Relaxed surfaces of LaIr2In2 (P4/nmm)

Miller indices refer to the conventional cell with roughly a = 4.6 Å, c = 10.7 Å. A slab's termination, or an adsorbate's site, needn't be the most stable one. Unless it was free, the lattice is the bulk crystal's, which may come from another functional.

A (001) slab (8 In, 8 Ir and 4 La atoms), relaxed in r2SCAN with the first 6 atoms held:
20
Lattice="4.5209 0 0 0 9.0417 0 0 0 26.5101" pbc="T T F"
In 1.13 3.391 11.686
In 1.13 7.912 11.686
La 3.391 1.13 12.812
La 3.391 5.651 12.812
Ir 1.13 3.391 14.288
Ir 1.13 7.912 14.288
La 1.13 3.391 8.336
In 3.391 0.907 8.789
In 3.391 5.875 8.789
Ir 3.391 3.391 10.185
Ir 1.13 1.156 10.28
Ir 1.13 5.626 10.28
Ir 3.391 7.912 10.413
In 3.391 7.912 15.58
In 1.13 1.172 15.756
In 1.13 5.609 15.756
In 3.391 3.391 15.965
Ir 3.391 0.855 17.31
Ir 3.391 5.926 17.31
La 1.13 7.912 18.127

A (101) slab (12 In, 12 Ir and 6 La atoms), relaxed in r2SCAN with the first 10 atoms held:
30
Lattice="4.5209 0 0 0 11.7727 0 0 0 27.2042" pbc="T T F"
La 1.13 0.135 11.994
La 3.391 6.43 12.164
In 3.391 2.848 13.123
Ir 1.13 8.735 13.123
In 3.391 9.999 13.649
Ir 1.13 4.2 13.685
Ir 3.391 0.629 14.648
In 1.13 6.602 14.684
In 1.13 1.98 15.21
Ir 3.391 7.867 15.21
La 3.391 8.131 8.348
La 1.13 2.15 8.436
In 3.391 4.8 8.557
Ir 1.13 6.065 9.066
In 3.391 11.76 9.191
Ir 1.13 10.536 9.598
Ir 3.391 2.592 10.218
In 1.13 8.118 10.618
Ir 3.391 9.565 10.945
In 1.13 4.058 11.022
La 1.13 10.384 15.835
La 3.391 4.307 16.182
Ir 1.13 7.708 17.121
Ir 3.391 0.193 17.225
Ir 3.391 6.662 17.649
Ir 1.13 2.722 17.785
In 3.391 9.336 17.952
In 1.13 5.32 18.597
In 1.13 0.201 18.767
In 3.391 2.45 19.121

A (313) slab (32 In, 32 Ir and 16 La atoms), relaxed in r2SCAN with the first 32 atoms held:
80
Lattice="11.7727 0 0 -1.7361 14.1904 0 0 0 26.5343" pbc="T T F"
Ir 8.735 1.069 11.272
Ir 7.867 8.164 11.272
In 6.602 5.849 11.435
La 10.171 10.606 11.524
Ir 4.2 1.234 11.81
In 1.98 6.003 11.937
In 1.112 13.099 11.937
Ir 0.629 3.678 12.065
La 4.694 8.496 12.351
In 8.263 13.253 12.44
Ir 7.867 3.843 12.602
Ir 6.999 10.938 12.602
In 6.602 1.528 12.764
La 10.171 6.285 12.853
Ir 2.464 11.104 13.139
In 1.98 1.683 13.267
In 1.112 8.778 13.267
Ir -1.107 13.547 13.395
La 4.694 4.175 13.681
In 8.263 8.932 13.77
Ir 6.999 6.617 13.932
Ir 6.13 13.713 13.932
In 4.866 11.397 14.094
La 10.171 1.965 14.183
Ir 2.464 6.783 14.469
In 1.112 4.457 14.597
In 0.244 11.552 14.597
Ir -1.107 9.226 14.725
La 2.958 14.045 15.011
In 8.263 4.612 15.1
Ir 6.999 2.296 15.262
Ir 6.13 9.392 15.262
In 2.58 11.657 7.807
In 6.105 11.747 8.241
In 9.456 1.313 8.382
Ir 9.361 3.967 8.529
In 9.962 11.969 8.525
La 6.265 8.211 8.912
Ir 7.068 0.121 9.268
In 4.355 0.3 9.261
La -0.006 5.39 9.282
In 2.782 7.762 9.285
In 9.829 8.229 9.321
Ir 4.224 10.077 9.257
Ir 0.624 12.612 9.38
La 6.895 3.01 9.706
Ir 7.848 13.173 9.743
Ir 8.087 10.415 9.822
Ir 8.941 5.825 10.245
La 0.396 0.569 10.446
Ir 4.179 5.805 10.452
In 1.788 10.368 10.55
In 3.042 3.351 10.604
Ir 0.402 7.964 10.678
In 10.015 3.332 11.048
La 4.82 12.531 11.197
La 8.309 12.12 15.337
In 4.85 7.129 15.487
Ir 2.69 2.497 15.857
In 0.05 7.109 15.931
In 1.304 0.092 15.985
Ir 10.686 4.655 16.082
La 2.696 9.892 16.088
Ir 5.924 4.635 16.29
Ir 6.778 0.045 16.712
La 7.97 7.45 16.828
Ir 5.281 11.478 16.791
In 5.036 2.232 17.213
In 0.31 2.699 17.249
Ir 0.732 12.039 17.154
Ir 10.641 0.383 17.277
La 3.098 5.07 17.252
In 10.51 10.16 17.273
Ir 7.797 10.339 17.267
La 8.6 2.25 17.623
Ir 5.504 6.494 18.005
In 3.167 12.681 18.009
In 5.409 9.147 18.153
In 7.024 12.904 18.294
In -1.224 12.994 18.727

A (113) slab (40 In, 40 Ir and 20 La atoms), relaxed in r2SCAN with the first 40 atoms held:
100
Lattice="12.7869 0 0 3.1967 14.4959 0 0 0 27.6257" pbc="T T F"
Ir 6.393 12.267 11.638
Ir 12.787 12.267 11.638
In 4.795 10.112 11.869
In 7.992 10.112 11.869
In 11.189 10.112 11.869
In 14.385 10.112 11.869
Ir 6.393 7.957 12.099
Ir 12.787 7.957 12.099
La 3.197 13.373 12.614
La 9.59 13.373 12.614
In 3.197 3.891 12.775
In 9.59 3.891 12.775
Ir 1.598 1.806 13.067
Ir 4.795 1.806 13.067
Ir 7.992 1.806 13.067
Ir 11.189 1.806 13.067
In 6.393 14.218 13.36
In 12.787 14.218 13.36
La 6.393 4.736 13.52
La 12.787 4.736 13.52
Ir 3.197 10.152 14.035
Ir 9.59 10.152 14.035
In 4.795 7.997 14.266
In 7.992 7.997 14.266
In 11.189 7.997 14.266
In 14.385 7.997 14.266
Ir 3.197 5.842 14.496
Ir 9.59 5.842 14.496
La 6.393 11.258 15.011
La 12.787 11.258 15.011
In 6.393 1.776 15.172
In 12.787 1.776 15.172
Ir 4.795 14.187 15.464
Ir 7.992 14.187 15.464
Ir 11.189 14.187 15.464
Ir 14.385 14.187 15.464
In 3.197 12.103 15.757
In 9.59 12.103 15.757
La 3.197 2.621 15.917
La 9.59 2.621 15.917
In 4.021 3.803 7.422
In 8.904 3.854 7.431
In 9.338 7.917 7.864
La 12.689 4.101 8.005
In 2.972 7.888 7.971
Ir 7.597 6.005 8.356
Ir 5.029 6.102 8.392
Ir 2.311 5.464 8.858
Ir 10.475 5.645 8.875
La 12.303 8.844 9.047
In 14.063 11.647 9.005
La 6.158 8.758 9.095
In 11.123 12.248 9.456
In 8.078 12.282 9.538
Ir 9.6 9.93 9.629
Ir 3.238 9.923 9.652
In 4.417 12.404 9.657
Ir 4.126 4.148 10.209
Ir 8.627 4.234 10.192
Ir 9.661 14.432 10.171
La 9.37 1.219 10.299
La 3.455 1.205 10.442
In 12.825 6.026 10.363
Ir 14.805 13.8 10.361
In 6.347 5.734 10.638
Ir 1.54 3.776 10.682
Ir 11.207 3.866 10.672
In 12.748 1.678 10.796
In 6.412 2.586 10.868
La 9.524 7.044 11.275
La 3.181 7.064 11.269
In 4.89 5.769 16.406
In 7.855 5.542 16.48
Ir 12.806 8.083 16.457
Ir 6.455 7.96 16.569
In 1.678 5.908 16.819
In 11.198 5.864 16.805
Ir 12.86 3.7 17.071
La 9.586 8.999 17.218
La 3.274 9.11 17.157
Ir 5.956 3.446 17.318
In 12.696 13.081 17.629
In 6.3 14.043 17.731
Ir 4.742 11.828 17.842
Ir 7.948 11.974 17.786
La 6.599 0.115 18.025
Ir 1.724 1.864 18.046
Ir 14.969 11.553 18.15
La 12.421 0.075 18.247
Ir 9.62 1.197 18.181
Ir 10.46 11.451 18.198
In 12.761 9.952 18.327
In 6.439 9.887 18.385
Ir 3.847 5.038 18.678
Ir 9.188 5.534 18.695
In 7.99 3.167 19.039
In 10.996 3.488 18.983
In 4.166 2.453 19.135
La 6.219 6.147 19.296
In 1.415 4.282 19.429

A (103) slab (32 In, 32 Ir and 16 La atoms), relaxed in r2SCAN with the first 30 atoms held:
80
Lattice="9.0417 0 0 0 17.3811 0 0 0 26.9493" pbc="T T F"
La 3.391 6.119 11.527
La 7.912 6.119 11.527
In 3.391 12.064 11.716
In 7.912 12.064 11.716
Ir 1.13 3.432 11.789
Ir 5.651 3.432 11.789
In 1.13 0.753 12.061
In 5.651 0.753 12.061
Ir 3.391 9.444 12.061
Ir 7.912 9.444 12.061
Ir 1.13 7.68 13.475
Ir 5.651 7.68 13.475
In 3.391 16.371 13.475
In 7.912 16.371 13.475
Ir 3.391 13.691 13.746
Ir 7.912 13.691 13.746
In 1.13 5.06 13.82
In 5.651 5.06 13.82
La 1.13 11.005 14.009
La 5.651 11.005 14.009
La 3.391 2.591 14.354
La 7.912 2.591 14.354
In 3.391 8.537 14.543
In 7.912 8.537 14.543
Ir 1.13 17.286 14.617
Ir 5.651 17.286 14.617
Ir 3.391 5.916 14.888
Ir 7.912 5.916 14.888
In 1.13 14.607 14.888
In 5.651 14.607 14.888
In 1.23 11.866 7.511
In 2.727 5.671 8.033
Ir 3.491 2.927 8.165
La 1.703 0.151 8.444
In 5.799 12.883 8.419
La 5.478 1.046 8.503
In 7.916 15.602 8.543
Ir 8.236 1.014 8.62
In 0.762 3.364 8.596
Ir 1.338 14.324 8.6
In 3.928 15.236 8.631
La 3.482 9.753 8.925
La 7.903 10.064 8.995
Ir 4.774 6.935 9.127
Ir 3.303 12.644 9.163
Ir 8.29 12.949 9.199
In 5.522 4.407 9.257
Ir 1.041 5.697 10.141
Ir 1.164 11.09 10.406
Ir 5.642 11.159 10.561
Ir 3.478 16.991 10.743
In 3.353 2.449 10.75
In 7.889 2.583 10.774
In 1.11 8.43 10.88
Ir 7.898 17.084 10.852
In 5.683 8.532 10.976
La 1.148 14.712 11.322
La 5.834 14.736 11.442
Ir 1.138 4.43 16.396
Ir 5.578 4.35 16.419
In 3.397 12.945 16.367
In 7.936 12.853 16.369
La 5.563 7.466 16.543
Ir 3.374 10.267 16.477
La 1.196 7.613 16.582
Ir 8.015 10.143 16.673
In 1.06 1.721 16.893
Ir 3.392 3.019 16.907
Ir 7.844 3.113 16.883
Ir 5.644 16.308 17.041
La 3.013 16.453 17.02
La 8.264 16.312 17.092
In 5.674 1.584 17.161
Ir 5.688 13.796 17.432
Ir 1.13 14.062 17.461
In 7.935 5.579 17.704
In 5.631 11.075 17.687
In 1.214 11.208 17.713
In 3.345 5.472 17.806
In 7.769 8.771 18.901

A (210) slab (24 In, 24 Ir and 12 La atoms), relaxed in r2SCAN with the first 20 atoms held:
60
Lattice="10.109 0 0 0 10.8701 0 0 0 26.7599" pbc="T T F"
Ir 4.549 0 11.864
La 9.604 2.496 11.864
In 4.549 5.435 11.864
Ir 9.604 6.899 11.864
In 9.604 9.5 11.864
Ir 7.582 0 12.874
In 2.527 1.37 12.874
Ir 2.527 3.971 12.874
In 7.582 5.435 12.874
La 2.527 8.374 12.874
Ir 0.505 0 13.885
La 5.56 2.496 13.885
In 0.505 5.435 13.885
Ir 5.56 6.899 13.885
In 5.56 9.5 13.885
Ir 3.538 0 14.896
In 8.593 1.37 14.896
Ir 8.593 3.971 14.896
In 3.538 5.435 14.896
La 8.593 8.374 14.896
In 7.613 9.455 7.731
In 2.102 4.997 7.764
In 4.523 8.549 7.902
La 8.015 2.381 8.265
In 5.646 5.331 8.519
In 0.891 0.96 8.65
La 1.258 8.428 8.891
Ir 3.238 10.6 9.134
Ir 0.426 3.53 9.159
Ir 5.73 10.642 9.16
Ir 3.532 6.568 9.436
Ir 8.818 8.086 9.648
In 8.689 5.432 9.661
Ir 8.657 0.077 9.77
La 3.609 2.526 9.976
Ir 6.561 4.057 10.628
In 1.519 5.423 10.871
La 6.313 8.371 10.885
In 6.63 1.459 10.953
Ir 1.72 10.635 11.057
Ir 6.367 0.236 15.703
In 1.457 9.411 15.807
La 1.774 2.499 15.875
In 6.569 5.447 15.889
Ir 1.526 6.813 16.132
La 4.478 8.344 16.784
Ir 9.539 10.793 16.99
Ir 9.378 2.784 17.112
In 9.507 5.438 17.098
Ir 4.555 4.302 17.324
Ir 2.357 0.228 17.6
Ir 4.849 0.27 17.626
Ir 7.661 7.34 17.601
La 6.829 2.442 17.869
In 7.196 9.91 18.11
In 2.441 5.539 18.241
La 0.072 8.489 18.495
In 3.564 2.321 18.858
In 0.474 1.416 19.029
In 5.986 5.873 18.995

A (213) slab (24 In, 24 Ir and 12 La atoms), relaxed in r2SCAN with the first 23 atoms held:
60
Lattice="10.109 0 0 -2.0218 12.4478 0 0 0 26.1151" pbc="T T F"
In 7.582 4.89 11.233
Ir 6.571 11.196 11.187
La 1.516 0.529 11.351
La 0.505 6.367 11.567
In 4.549 2.006 11.685
Ir 3.538 8.148 11.731
Ir 2.527 3.694 11.9
In 1.516 9.918 11.9
Ir 5.56 4.187 12.783
In 4.549 10.411 12.783
In 3.538 5.876 12.998
Ir 2.527 12.181 12.953
La 7.582 1.515 13.117
La 6.571 7.352 13.332
In 0.505 2.991 13.451
Ir -0.505 9.133 13.496
Ir 8.593 4.679 13.666
In 7.582 10.903 13.666
Ir 1.516 5.172 14.549
In 0.505 11.396 14.549
Ir 0.505 0.719 14.718
In -0.505 6.861 14.764
La 3.538 2.5 14.882
In 0.955 12.338 7.98
In -0.445 7.678 8.331
La 8.974 4.181 8.432
La 8.065 10.94 8.387
Ir 0.762 1.18 8.667
Ir 4.563 1.836 8.959
Ir 1.298 5.71 9.108
In 2.458 8.195 9.211
In 2.271 3.234 9.257
Ir 0.468 10.059 9.373
Ir 7.509 7.078 9.798
In 8.551 1.071 9.865
Ir 6.583 2.759 10.045
La 4.703 5.382 9.989
La 3.526 11.858 9.953
In 5.565 8.855 10.08
Ir -0.168 3.278 10.852
In 8.553 9.25 11.077
La 2.492 8.335 14.896
Ir 5.635 10.042 15.246
In 6.449 4.06 15.305
In 3.433 11.522 15.529
Ir 4.478 5.861 15.551
Ir 6.344 1.524 15.903
Ir 7.361 6.42 16.026
Ir 1.043 2.805 16.177
In 6.457 12.438 16.292
La -1.199 9.343 16.728
In 5.578 8.085 16.996
La 9.191 4.508 17.088
Ir 0.579 7.12 17.123
Ir 1.205 11.331 17.106
In 2.477 4.73 17.179
Ir 3.141 7.197 17.334
In 1.245 0.52 17.486
In 4.798 0.872 17.974
In 1.902 9.227 18.433
